Relaxed structures from a DFT study of interstitial H near the interface of amorphous Hf0.5Zr0.5O2 on amorphous SiO2

They can include metastable forms and reference structures, such as a clean host or a free molecule. Learned potentials proposed many of the starting structures, and made any amorphous part.

A periodic cell (HHf20O150Si35Zr20, charge -2, net moment 1 μB), relaxed in r2SCAN:
226
Lattice="11 0 0 0 11 0 0 0 24.4819" pbc="T T T"
O 7.091 3.666 0.04
Hf 8.056 7.349 0.139
Si 8.043 2.337 0.177
Zr 3.291 10.716 0.284
O 1.247 3.267 0.543
O 0.79 8.628 0.476
O 7.079 1.188 0.85
Hf 4.321 7.553 0.95
O 9.367 2.745 1.05
Zr 10.618 4.641 1.13
O 6.245 7.953 1.201
O 1.54 0.248 1.27
O 8.72 5.773 1.337
Hf 10.775 10.231 1.26
O 9.065 8.707 1.389
Zr 7.31 10.086 1.5
O 3.969 0.826 1.905
O 3.446 9.247 1.916
O 9.12 0.138 2.038
Zr 2.241 2.106 2.106
O 0.628 5.898 2.277
O 4.18 3.279 2.429
O 3.367 6.678 2.48
Hf 5.673 1.903 2.727
O 7.391 2.951 2.805
O 0.264 1.687 3.035
Hf 7.817 4.939 3.042
O 0.262 9.153 2.99
O 5.884 10.805 2.952
Hf 9.29 1.946 3.137
O 9.789 4.154 3.162
Hf 1.637 7.625 3.314
O 7.526 9.091 3.291
O 1.794 3.649 3.423
O 5.845 5.431 3.415
Zr 3.798 4.937 3.604
Zr 9.392 8.358 3.561
Zr 3.733 10.443 3.584
O 2.549 1.012 3.973
O 8.248 6.61 4.212
O 8.194 0.667 4.373
Zr 0.318 5.021 4.375
O 10.933 7.118 4.452
O 2.757 8.772 4.545
O 5.327 1.732 4.652
O 2.151 5.999 4.652
Zr 6.797 10.072 4.918
Hf 1.115 2.036 5.035
O 7.502 4.257 5.07
O 9.971 2.455 5.208
O 4.779 10.13 5.25
O 3.925 3.942 5.372
Zr 6.45 6.139 5.417
O 9.101 9.229 5.402
O 0.288 0.231 5.65
O 4.434 6.35 5.552
O 6.258 8.131 5.59
O 1.282 3.903 5.862
O 10.143 5.241 6.046
Zr 9.216 0.514 6.136
Hf 4.185 8.367 6.222
Zr 9.607 7.29 6.313
Hf 4.48 2.256 6.407
O 2.468 1.673 6.633
Zr 8.758 3.84 6.569
Hf 2.744 5.19 6.637
O 7.311 10.756 6.77
O 7.893 5.938 6.9
O 8.352 1.963 7.216
O 0.405 8.051 7.171
Zr 0.868 10.056 7.154
O 2.838 9.737 7.301
O 3.11 7.048 7.488
O 4.884 0.617 7.585
O 5.95 2.989 7.638
O 9.897 10.496 7.795
O 3.444 3.727 7.985
H 8.627 7.855 7.955
O 5.084 8.766 7.995
O 1.23 5.502 8.096
O 0.06 2.932 8.191
Zr 6.777 1.044 8.315
O 5.692 5.838 8.315
Zr 1.873 2.212 8.56
O 8.782 4.2 8.647
O 1.117 0.313 8.735
Hf 1.621 7.411 8.85
Hf 7.8 6.116 8.914
Hf 3.969 10.368 8.983
Zr 10.821 4.578 9.326
Hf 5.11 4.1 9.35
Hf 4.884 7.4 9.463
O 3.42 1.325 9.601
O 9.751 6.364 9.553
O 8.439 1.141 9.731
O 3.13 8.544 9.693
O 0.372 8.892 9.681
O 6.026 10.486 9.685
Zr 10.172 10.768 9.778
O 6.902 7.603 9.941
O 5.983 2.263 10.132
O 3.735 5.835 10.051
O 6.891 4.69 10.276
O 1.438 3.562 10.416
Hf 7.998 2.983 10.608
O 1.104 6.307 10.604
O 9.065 9.296 10.771
O 9.873 3.683 11.038
Zr 10.39 7.646 11.042
Zr 7.047 9.395 11.048
O 10.966 0.92 11.126
O 4.019 3.686 11.141
O 5.075 8.354 11.419
O 3.847 10.622 11.385
Hf 4.24 1.706 11.464
Hf 2.576 5.092 11.538
Hf 0.315 2.619 11.966
O 8.992 6.641 12.157
Si 4.15 9.347 12.314
O 7.324 10.898 12.29
O 2.415 1.899 12.458
O 7.868 2.458 12.495
O 0.352 7.94 12.74
O 5.445 1.607 13.016
Si 7.011 1.236 13.126
O 1.004 4.368 13.087
O 3.451 5.933 13.129
O 7.244 8.241 13.14
O 2.91 8.712 13.143
Si 8.383 7.118 13.534
O 5.171 9.785 13.538
Si 1.86 1.439 13.933
O 0.328 1.903 13.856
O 1.967 10.872 14.157
Si 0.041 7.649 14.28
Si 6.124 8.713 14.262
O 9.612 4.168 14.373
O 7.694 5.936 14.402
Si 0.209 4.588 14.512
Si 4.295 6.073 14.477
O 5.321 7.349 14.546
O 9.446 7.883 14.511
Si 2.305 9.36 14.506
O 7.435 0.968 14.679
O 5.057 4.648 14.719
O 0.372 6.166 14.789
O 2.783 2.185 15.016
O 0.989 8.656 15.113
Si 8.393 4.765 15.275
O 6.992 9.432 15.434
O 3.406 9.325 15.696
Si 7.635 10.897 15.844
O 7.205 3.811 15.869
O 0.691 3.898 15.898
O 3.442 6.303 15.864
Si 5.589 3.934 16.073
O 9.189 10.933 16.347
O 4.931 2.481 16.397
Si 3.381 2.027 16.498
O 9.159 5.381 16.557
O 3.093 0.544 17.048
O 0.295 1.461 16.953
O 6.832 0.325 17.181
Si 0.879 2.98 17.2
Si 3.366 9.971 17.169
O 5.066 4.85 17.331
Si 4.19 6.228 17.302
Si 9.991 0.685 17.543
O 2.479 2.957 17.479
O 5.296 7.388 17.544
O 4.772 9.869 17.877
Si 8.925 5.722 18.101
O 2.37 9.114 18.11
O 9.137 1.842 18.33
O 7.6 6.564 18.275
Si 6.186 10.404 18.317
O 3.091 6.501 18.461
O 0.142 3.513 18.551
O 10.18 6.585 18.609
Si 6.436 7.547 18.681
O 7.029 9.057 18.652
O 10.36 10.598 18.691
O 8.702 4.369 18.949
Si 9.688 3.123 19.173
Si 2.596 7.895 19.164
O 5.995 0.282 19.637
O 1.202 7.614 19.854
Si 10.66 7.245 19.992
O 5.9 7.125 20.153
Si 9.907 10.221 20.206
O 3.636 8.367 20.326
O 9.862 8.614 20.334
O 8.44 10.788 20.558
Si 7.035 0.528 20.829
O 9.716 2.844 20.779
O 7.231 2.115 20.92
O 10.449 6.163 21.179
Si 4.734 7.546 21.203
O 10.963 10.9 21.229
Si 8.407 2.853 21.747
O 3.972 6.259 21.818
O 7.875 4.33 22.103
O 6.349 10.983 22.169
O 5.423 8.509 22.321
O 1.062 7.472 22.649
Si 0.459 0.294 22.715
O 1.03 1.829 22.71
Si 10.679 6.561 22.743
O 5.257 4.204 22.751
O 2.653 4.064 22.87
Si 3.925 5.107 22.986
O 1.744 10.226 23.028
O 8.601 2.035 23.138
Si 6.136 9.723 23.134
Si 6.742 4.621 23.242
O 9.456 7.444 23.252
Si 2.01 2.77 23.632
O 6.802 6.162 23.617
Si 1.624 8.62 23.605
O 10.831 5.303 23.743
O 7.512 9.323 23.884
O 10.425 10.957 23.876
O 3.202 8.542 23.97
O 3.128 1.754 24.221
O 3.971 5.869 24.401
O 5.247 10.229 24.398

A periodic cell (HHf20O150Si35Zr20, charge +1), relaxed in r2SCAN:
226
Lattice="11 0 0 0 11 0 0 0 24.4819" pbc="T T T"
O 7.064 3.647 0.119
Hf 8.047 7.33 0.139
Si 8.046 2.337 0.194
Zr 3.29 10.703 0.237
O 0.802 8.592 0.496
O 1.208 3.258 0.558
O 7.086 1.198 0.921
Hf 4.351 7.55 0.923
O 9.356 2.765 1.093
Zr 10.629 4.636 1.142
O 1.576 0.198 1.349
O 6.27 7.985 1.28
Hf 10.809 10.199 1.27
O 8.727 5.732 1.352
O 9.064 8.655 1.46
Zr 7.33 10.055 1.516
O 3.989 0.828 1.868
O 3.423 9.208 1.897
O 9.154 0.133 2.041
Zr 2.262 2.112 2.074
O 4.237 3.274 2.444
O 0.589 5.942 2.365
O 3.416 6.664 2.487
Hf 5.716 1.887 2.653
O 5.874 10.777 2.908
O 7.437 2.913 2.95
Hf 7.852 4.9 3.018
O 0.255 9.064 3.012
O 0.31 1.684 3.057
Hf 9.341 1.897 3.139
O 9.815 4.141 3.239
Hf 1.669 7.582 3.272
O 1.814 3.662 3.421
O 7.649 9.221 3.408
O 5.916 5.404 3.459
Zr 3.712 10.447 3.502
Zr 3.877 4.932 3.608
Zr 9.402 8.273 3.563
O 2.637 1.07 3.976
O 8.277 6.601 4.101
Zr 0.345 5.023 4.421
O 8.296 0.608 4.45
O 2.764 8.749 4.521
O 5.502 1.648 4.642
O 10.94 7.106 4.626
O 2.201 6.013 4.665
Zr 6.704 10.222 4.887
Hf 1.195 2.054 5.029
O 4.697 10.206 5.213
O 10.042 2.393 5.252
O 7.554 4.383 5.309
O 3.944 3.886 5.369
Zr 6.579 6.27 5.419
O 6.166 8.24 5.377
O 9.351 8.989 5.544
O 0.38 0.209 5.645
O 4.534 6.292 5.583
O 1.312 3.924 5.878
Hf 4.15 8.35 6.065
Zr 9.317 0.353 6.177
O 10.125 5.273 6.151
Hf 4.546 2.186 6.307
Zr 8.9 3.636 6.536
O 2.532 1.682 6.634
Hf 2.837 5.217 6.636
Zr 9.919 7.273 6.564
O 7.392 10.56 6.821
O 7.907 6.662 7.035
Zr 1.114 10.115 7.14
O 8.416 1.799 7.236
O 3.038 9.73 7.187
O 0.631 8.116 7.302
O 4.94 0.573 7.558
O 5.99 2.873 7.622
O 3.273 7.07 7.557
H 6.207 9.031 7.725
O 5.306 8.69 7.838
O 10.159 10.513 7.889
O 3.474 3.778 8.008
O 1.288 5.559 8.025
O 0.113 2.917 8.152
Zr 6.824 0.953 8.348
O 8.803 4.237 8.489
O 5.647 5.727 8.469
Zr 1.962 2.306 8.585
O 1.654 0.235 8.766
Hf 7.699 6.004 8.996
O 9.73 6.603 9.041
Hf 1.767 7.365 9.011
Hf 3.847 10.595 8.98
Zr 10.828 4.628 9.191
Hf 5.185 3.863 9.3
Hf 4.848 7.435 9.462
O 3.626 1.601 9.624
O 3.227 8.734 9.574
O 6.014 10.426 9.635
O 8.504 1.031 9.755
O 6.905 7.632 9.844
O 0.468 8.862 9.834
Zr 10.25 10.686 9.878
O 3.364 6.218 10.124
O 6.103 2.17 10.154
O 6.966 4.547 10.266
O 1.468 3.595 10.366
O 0.851 6.148 10.526
Hf 8.068 2.854 10.657
O 9.046 9.272 10.754
O 9.888 3.744 10.909
O 0.108 1.009 10.982
Zr 10.315 7.558 10.955
O 4.086 3.836 11.095
Zr 7.022 9.406 11.073
O 5.045 8.396 11.368
O 3.883 10.739 11.378
Hf 4.235 1.813 11.589
Hf 2.532 5.124 11.585
Hf 0.31 2.7 11.93
O 8.797 6.584 11.906
Si 4.135 9.408 12.278
O 7.305 10.913 12.274
O 2.417 2.029 12.473
O 8.017 2.399 12.534
O 0.338 7.683 12.616
O 5.532 1.711 13.04
O 2.855 8.769 13.029
O 0.97 4.403 13.079
O 7.174 8.203 13.061
Si 7.073 1.233 13.174
O 3.409 5.941 13.164
Si 8.284 7.016 13.362
O 5.162 9.783 13.511
O 0.285 1.922 13.781
Si 1.82 1.488 13.93
O 1.964 10.917 14.038
O 7.619 5.835 14.232
Si 0.004 7.57 14.183
Si 6.107 8.695 14.247
O 9.394 7.753 14.292
O 9.605 4.197 14.361
Si 2.228 9.393 14.408
Si 0.196 4.593 14.55
Si 4.268 6.066 14.52
O 5.294 7.347 14.547
O 7.485 0.929 14.699
O 5.016 4.631 14.723
O 0.4 6.165 14.843
O 0.855 8.725 14.908
O 2.74 2.199 15.022
Si 8.343 4.77 15.23
O 7.023 9.401 15.382
O 3.283 9.298 15.623
O 7.182 3.792 15.83
O 0.66 3.862 15.911
O 3.436 6.295 15.909
Si 7.684 10.842 15.859
Si 5.567 3.901 16.071
O 9.24 10.862 16.338
O 4.916 2.438 16.367
Si 3.363 2.001 16.501
O 9.05 5.492 16.487
O 0.302 1.426 16.946
O 3.054 0.508 17.005
Si 3.345 9.934 17.107
O 6.9 0.279 17.194
Si 0.873 2.945 17.222
O 5.051 4.799 17.339
Si 4.183 6.182 17.351
Si 10.013 0.632 17.549
O 2.475 2.934 17.487
O 5.298 7.33 17.599
O 4.811 9.848 17.682
Si 8.914 5.711 18.073
O 2.412 9.072 18.101
O 9.144 1.778 18.334
Si 6.166 10.373 18.292
O 7.626 6.565 18.381
O 3.085 6.458 18.51
O 0.137 3.463 18.573
O 10.207 6.513 18.594
Si 6.427 7.515 18.742
O 6.982 9.035 18.7
O 10.381 10.55 18.702
O 8.686 4.312 18.838
Si 9.664 3.083 19.155
Si 2.596 7.87 19.181
O 5.932 0.255 19.61
O 1.185 7.627 19.859
Si 10.652 7.21 19.973
O 5.893 7.09 20.214
Si 9.87 10.172 20.196
O 9.819 8.563 20.32
O 3.632 8.35 20.353
O 8.405 10.767 20.517
Si 6.99 0.489 20.794
O 9.645 2.852 20.774
O 7.172 2.075 20.951
O 10.449 6.138 21.183
Si 4.715 7.517 21.234
O 10.9 10.841 21.264
Si 8.349 2.833 21.75
O 3.941 6.234 21.848
O 6.333 10.916 22.147
O 7.81 4.301 22.157
O 5.412 8.441 22.396
Si 0.418 0.272 22.719
O 0.979 1.812 22.718
Si 10.674 6.546 22.736
O 1.052 7.46 22.657
O 5.206 4.171 22.835
O 2.599 4.059 22.887
Si 3.878 5.093 23.012
Si 6.135 9.688 23.14
O 1.722 10.222 23.057
O 8.578 2.03 23.163
Si 6.692 4.591 23.304
O 9.443 7.412 23.269
Si 1.954 2.763 23.622
Si 1.62 8.601 23.607
O 6.753 6.128 23.721
O 10.835 5.313 23.787
O 7.515 9.305 23.917
O 10.424 10.944 23.925
O 3.201 8.545 23.963
O 3.064 1.754 24.253
O 3.917 5.864 24.43
O 5.252 10.214 24.414

A periodic cell (HHf20O150Si35Zr20, charge +1), relaxed in r2SCAN:
226
Lattice="11 0 0 0 11 0 0 0 24.4819" pbc="T T T"
O 3.888 5.865 0.034
Hf 8.04 7.439 0.021
Si 8.006 2.396 0.197
O 7.071 3.765 0.174
Zr 3.244 10.724 0.293
O 0.73 8.629 0.439
O 1.166 3.273 0.56
O 7.041 1.275 0.933
Hf 4.314 7.583 0.963
O 9.311 2.836 1.092
Zr 10.666 4.714 1.103
O 8.769 5.816 1.17
Hf 10.756 10.22 1.244
O 6.238 8.025 1.25
O 1.512 0.232 1.365
O 9.028 8.702 1.409
Zr 7.3 10.11 1.523
O 3.951 0.837 1.919
O 9.121 0.191 2.022
O 3.381 9.239 1.96
Zr 2.23 2.136 2.096
O 4.19 3.286 2.428
O 0.55 6.01 2.372
O 3.392 6.714 2.543
Hf 5.677 1.921 2.712
Hf 7.812 4.941 2.706
O 5.877 10.821 2.946
O 7.401 2.97 3.009
O 0.206 9.078 2.986
O 0.279 1.778 3.084
Hf 9.303 1.957 3.147
O 9.733 4.233 3.178
O 1.812 3.752 3.388
O 5.894 5.374 3.398
Hf 1.681 7.662 3.356
O 7.631 9.207 3.376
Zr 9.378 8.238 3.516
Zr 3.773 4.928 3.593
Zr 3.687 10.482 3.581
O 8.223 6.514 3.927
O 2.579 1.102 4.003
O 8.295 0.629 4.442
Zr 0.261 5.081 4.412
O 10.921 7.159 4.64
O 2.72 8.828 4.611
O 5.41 1.722 4.676
O 2.141 6.045 4.687
Zr 6.734 10.191 4.909
Hf 1.143 2.1 5.054
O 9.985 2.488 5.236
Zr 6.514 6.232 5.243
O 4.735 10.205 5.242
O 3.883 3.926 5.363
O 6.226 8.241 5.482
O 9.271 8.955 5.485
O 4.506 6.348 5.551
O 0.339 0.281 5.68
O 7.35 4.467 5.693
O 1.231 3.977 5.856
O 10.012 5.397 6.141
Zr 9.289 0.427 6.193
Hf 4.228 8.412 6.225
Hf 4.519 2.265 6.391
Zr 8.881 3.716 6.626
Hf 2.796 5.245 6.626
Zr 9.982 7.391 6.606
O 2.493 1.724 6.679
O 7.404 10.665 6.79
O 7.869 6.956 7.178
Zr 1.077 10.188 7.181
O 8.477 1.861 7.321
H 7.379 7.795 7.272
O 0.706 8.151 7.284
O 3.003 9.846 7.272
O 4.972 0.62 7.541
O 3.287 7.042 7.581
O 6.002 2.905 7.695
O 10.012 10.336 7.823
O 3.51 3.798 8.009
O 1.265 5.574 8.007
O 5.201 8.777 7.96
O 0.09 3.009 8.142
Zr 6.841 0.996 8.331
O 8.797 4.381 8.531
Zr 1.925 2.317 8.621
O 5.786 5.76 8.63
O 1.185 0.388 8.785
Hf 1.806 7.369 9.019
Hf 4.067 10.482 9
O 9.795 6.676 9.08
Zr 10.838 4.667 9.236
Hf 5.215 3.927 9.339
Hf 7.786 6.035 9.374
Hf 4.891 7.483 9.444
O 3.517 1.443 9.611
O 3.192 8.748 9.643
O 6.077 10.513 9.66
O 8.49 1.025 9.793
O 6.94 7.763 9.835
O 0.497 8.879 9.827
Zr 10.271 10.759 9.826
O 3.386 6.227 10.137
O 6.059 2.188 10.206
O 1.447 3.596 10.396
O 6.991 4.516 10.452
O 0.883 6.143 10.499
Hf 8.048 2.792 10.794
O 9.124 9.323 10.82
O 9.855 3.723 10.951
Zr 10.397 7.632 10.954
O 10.965 0.999 11.145
O 4.046 3.822 11.072
Zr 7.09 9.47 11.069
O 5.096 8.431 11.358
O 3.971 10.737 11.431
Hf 4.237 1.794 11.561
Hf 2.547 5.167 11.603
O 8.694 6.534 11.602
Hf 0.318 2.715 11.982
Si 4.189 9.397 12.311
O 7.281 10.917 12.361
O 2.415 2.015 12.473
O 0.509 7.424 12.574
O 7.967 2.394 12.67
O 7.181 8.131 12.972
O 2.86 8.784 12.997
O 5.471 1.697 13.08
O 0.994 4.422 13.145
Si 8.258 6.893 13.129
O 3.476 5.951 13.183
Si 7.003 1.221 13.272
O 5.192 9.704 13.584
O 0.329 1.977 13.857
Si 1.855 1.497 13.951
O 7.65 5.682 13.988
O 9.429 7.608 13.99
Si 0.047 7.461 14.108
O 1.96 10.923 14.058
Si 6.2 8.628 14.239
Si 2.191 9.382 14.364
O 9.66 4.175 14.495
Si 4.329 6.04 14.545
Si 0.254 4.567 14.637
O 5.419 7.273 14.602
O 5.033 4.584 14.743
O 7.398 0.909 14.798
O 0.78 8.724 14.778
O 2.807 2.186 15.033
O 0.406 6.15 14.952
Si 8.331 4.803 15.191
O 7.183 9.326 15.325
O 3.214 9.219 15.593
O 7.216 3.803 15.828
O 3.505 6.287 15.937
Si 7.78 10.773 15.861
O 0.737 3.864 16.008
Si 5.603 3.859 16.083
O 9.362 10.878 16.242
O 5.001 2.376 16.369
O 8.832 5.76 16.401
Si 3.444 1.952 16.5
O 3.144 0.454 16.984
O 0.406 1.388 16.97
Si 3.418 9.878 17.047
O 7.104 0.106 17.277
Si 0.975 2.899 17.284
O 5.063 4.729 17.361
Si 4.221 6.127 17.391
Si 10.082 0.608 17.515
O 2.58 2.875 17.518
O 4.944 9.77 17.466
O 5.368 7.225 17.703
Si 8.919 5.761 18.012
O 2.528 9.062 18.107
O 9.217 1.75 18.305
Si 6.199 10.271 18.291
O 3.102 6.425 18.529
O 10.241 6.544 18.505
O 8.813 4.271 18.6
O 0.255 3.375 18.66
O 7.683 6.497 18.662
O 10.378 10.506 18.67
Si 6.432 7.416 18.901
O 6.927 8.951 18.871
Si 9.722 3.064 19.116
Si 2.627 7.853 19.18
O 5.887 0.227 19.547
O 1.183 7.667 19.801
Si 10.655 7.23 19.907
Si 9.845 10.175 20.169
O 5.85 6.987 20.349
O 9.804 8.563 20.292
O 3.633 8.332 20.376
O 8.376 10.782 20.479
Si 6.944 0.49 20.736
O 9.572 2.911 20.738
O 7.123 2.079 20.898
O 10.478 6.149 21.117
O 10.867 10.86 21.242
Si 4.671 7.509 21.314
Si 8.274 2.86 21.713
O 3.861 6.265 21.951
O 7.733 4.324 22.133
O 6.272 10.94 22.093
O 5.36 8.478 22.439
O 1.057 7.519 22.595
Si 0.397 0.294 22.695
O 0.963 1.834 22.702
Si 10.696 6.582 22.666
O 2.574 4.07 22.927
O 5.172 4.196 22.897
O 1.709 10.259 23.042
Si 3.837 5.106 23.089
Si 6.076 9.755 23.135
O 8.488 2.085 23.151
O 9.44 7.443 23.168
Si 6.662 4.652 23.311
Si 1.922 2.768 23.637
Si 1.595 8.643 23.583
O 10.888 5.377 23.742
O 6.723 6.198 23.681
O 7.478 9.396 23.89
O 10.394 10.986 23.898
O 3.163 8.575 24.008
O 3.025 1.768 24.291
O 5.212 10.293 24.413

A periodic cell (HHf20O150Si35Zr20, charge +2, net moment 1 μB), relaxed in r2SCAN:
226
Lattice="11 0 0 0 11 0 0 0 24.4819" pbc="T T T"
O 7.051 3.716 0.102
Hf 8.012 7.358 0.125
Si 8.003 2.394 0.199
Zr 3.277 10.764 0.243
O 0.756 8.709 0.517
O 1.184 3.301 0.568
O 7.03 1.276 0.946
Hf 4.306 7.604 0.903
O 9.301 2.802 1.13
Zr 10.611 4.658 1.165
O 6.221 8.006 1.215
O 1.58 0.263 1.326
Hf 10.777 10.327 1.308
O 9.04 8.748 1.382
Zr 7.25 10.092 1.44
O 8.681 5.897 1.544
O 3.974 0.888 1.901
O 3.381 9.262 1.937
O 9.035 0.144 2.064
Zr 2.219 2.132 2.072
O 0.621 5.934 2.336
O 4.206 3.379 2.505
O 3.413 6.714 2.495
Hf 5.664 1.962 2.69
O 5.836 10.797 2.943
O 0.191 1.562 3.025
O 7.377 3.015 3.025
O 0.202 9.118 3
Hf 9.241 1.908 3.135
Hf 7.88 4.993 3.213
O 9.797 4.146 3.279
Hf 1.657 7.659 3.281
O 7.497 9.066 3.269
O 1.63 3.567 3.441
Zr 9.336 8.254 3.4
Zr 3.699 10.478 3.547
Zr 3.96 5.069 3.653
O 5.953 5.497 3.661
O 2.548 1.046 3.968
Zr 0.361 5.025 4.389
O 8.339 6.639 4.383
O 8.132 0.583 4.457
O 10.919 7.143 4.493
O 5.346 1.715 4.644
O 2.75 8.774 4.573
O 2.186 6.022 4.659
Zr 6.694 10.083 4.776
Hf 1.113 2.021 5.003
O 9.977 2.302 5.24
O 9.196 9.12 5.339
O 4.704 10.211 5.287
O 3.9 3.922 5.373
O 7.591 4.397 5.512
O 6.163 8.198 5.532
O 4.466 6.334 5.632
O 0.324 0.17 5.727
Zr 6.523 6.209 5.736
O 1.273 3.891 5.872
Zr 9.279 0.29 6.101
O 10.14 5.294 6.117
Hf 4.134 8.389 6.195
Hf 4.446 2.253 6.324
Zr 9.825 7.31 6.301
O 2.464 1.653 6.627
Zr 9.019 3.59 6.635
Hf 2.769 5.199 6.628
O 7.202 10.494 6.91
O 8.027 6.811 7.135
O 8.298 1.739 7.158
O 0.5 8.05 7.191
H 6.925 9.648 7.316
Zr 0.914 10.093 7.294
O 2.851 9.709 7.419
O 4.859 0.561 7.621
O 3.208 7.029 7.565
O 5.878 2.865 7.685
O 9.849 10.346 7.824
O 3.443 3.728 7.982
O 5.149 8.781 7.98
O 0.017 3.005 8.069
O 1.265 5.506 8.066
O 5.831 5.756 8.162
Zr 6.802 1.109 8.467
Zr 1.851 2.282 8.526
O 8.772 4.208 8.574
O 1.011 0.445 8.795
Hf 1.668 7.392 8.87
Hf 7.803 6.049 9.03
Hf 4.038 10.253 9.094
Hf 5.099 4.042 9.341
Zr 10.834 4.622 9.293
O 9.806 6.497 9.293
Hf 4.92 7.334 9.398
O 3.528 1.271 9.455
O 3.187 8.461 9.736
O 0.448 8.933 9.661
O 6.099 10.483 9.704
O 8.473 1.234 9.751
Zr 10.142 10.801 9.835
O 6.947 7.623 9.855
O 3.829 5.76 10.019
O 6.022 2.249 10.155
O 1.421 3.516 10.335
O 6.87 4.678 10.302
O 1.101 6.248 10.561
Hf 8.006 3.007 10.739
O 9.071 9.276 10.739
O 9.881 3.734 11.002
Zr 10.426 7.66 11.005
O 3.999 3.611 11.093
Zr 7.066 9.359 11.148
O 10.876 0.907 11.218
O 5.106 8.307 11.331
O 3.856 10.562 11.323
Hf 4.227 1.648 11.486
Hf 2.605 5.055 11.558
Hf 0.315 2.63 11.989
O 8.964 6.629 11.985
O 7.422 10.94 12.242
Si 4.173 9.271 12.27
O 2.402 1.865 12.404
O 7.853 2.492 12.586
O 0.384 7.865 12.677
O 5.452 1.543 12.975
O 1.062 4.349 13.059
O 3.504 5.896 13.083
O 7.281 8.197 13.095
O 2.946 8.662 13.109
Si 7.03 1.209 13.163
Si 8.408 7.032 13.433
O 5.264 9.729 13.415
O 0.353 1.897 13.844
Si 1.881 1.41 13.923
O 2.014 10.838 14.055
Si 0.086 7.601 14.242
Si 6.165 8.665 14.25
O 9.672 4.168 14.338
O 7.718 5.841 14.263
O 9.48 7.777 14.398
Si 0.267 4.564 14.527
Si 4.33 6.028 14.468
O 5.351 7.311 14.492
Si 2.337 9.338 14.475
O 7.421 0.913 14.692
O 5.082 4.603 14.685
O 0.475 6.14 14.76
O 2.823 2.163 14.967
O 0.993 8.659 15.039
Si 8.421 4.738 15.239
O 7.022 9.391 15.405
O 3.442 9.301 15.648
O 7.234 3.785 15.829
O 3.466 6.279 15.83
O 0.72 3.86 15.899
Si 7.645 10.854 15.875
Si 5.615 3.9 16.058
O 4.954 2.446 16.362
O 9.194 10.906 16.365
Si 3.402 1.995 16.472
O 9.153 5.422 16.503
O 3.084 0.503 16.973
O 0.296 1.432 16.955
Si 3.363 9.934 17.142
O 6.81 0.285 17.177
Si 0.896 2.942 17.218
O 5.081 4.825 17.297
Si 4.193 6.196 17.291
O 2.501 2.916 17.457
O 5.285 7.366 17.543
Si 9.998 0.659 17.569
O 4.748 9.849 17.884
O 2.35 9.058 18.044
Si 8.921 5.718 18.07
O 7.59 6.547 18.258
Si 6.161 10.382 18.33
O 9.142 1.813 18.356
O 3.075 6.462 18.433
O 0.156 3.481 18.563
O 10.169 6.57 18.614
Si 6.429 7.528 18.68
O 7.014 9.042 18.657
O 10.357 10.575 18.721
O 8.706 4.348 18.889
Si 2.58 7.862 19.127
Si 9.688 3.112 19.173
O 5.97 0.277 19.638
O 1.2 7.591 19.857
Si 10.656 7.231 19.993
O 5.903 7.12 20.165
Si 9.874 10.203 20.224
O 3.627 8.357 20.281
O 9.862 8.597 20.367
O 8.403 10.764 20.576
Si 7.007 0.525 20.826
O 9.68 2.877 20.794
O 7.203 2.11 20.952
O 10.45 6.16 21.207
Si 4.711 7.549 21.174
O 10.893 10.906 21.282
Si 8.371 2.871 21.755
O 3.944 6.274 21.816
O 7.818 4.339 22.138
O 6.31 10.994 22.18
O 5.371 8.502 22.342
Si 0.404 0.347 22.733
O 0.979 1.88 22.722
O 1.027 7.502 22.707
O 5.194 4.212 22.812
Si 10.646 6.589 22.754
O 2.585 4.124 22.898
Si 3.875 5.146 22.987
Si 6.098 9.724 23.113
O 1.701 10.292 23.069
O 8.569 2.078 23.183
Si 6.685 4.628 23.267
O 9.413 7.461 23.267
Si 1.95 2.824 23.628
Si 1.573 8.679 23.628
O 6.757 6.166 23.673
O 10.758 5.359 23.827
O 7.48 9.329 23.884
O 10.414 0.05 23.955
O 3.161 8.621 23.981
O 3.06 1.82 24.274
O 3.916 5.927 24.403
O 5.248 10.239 24.43
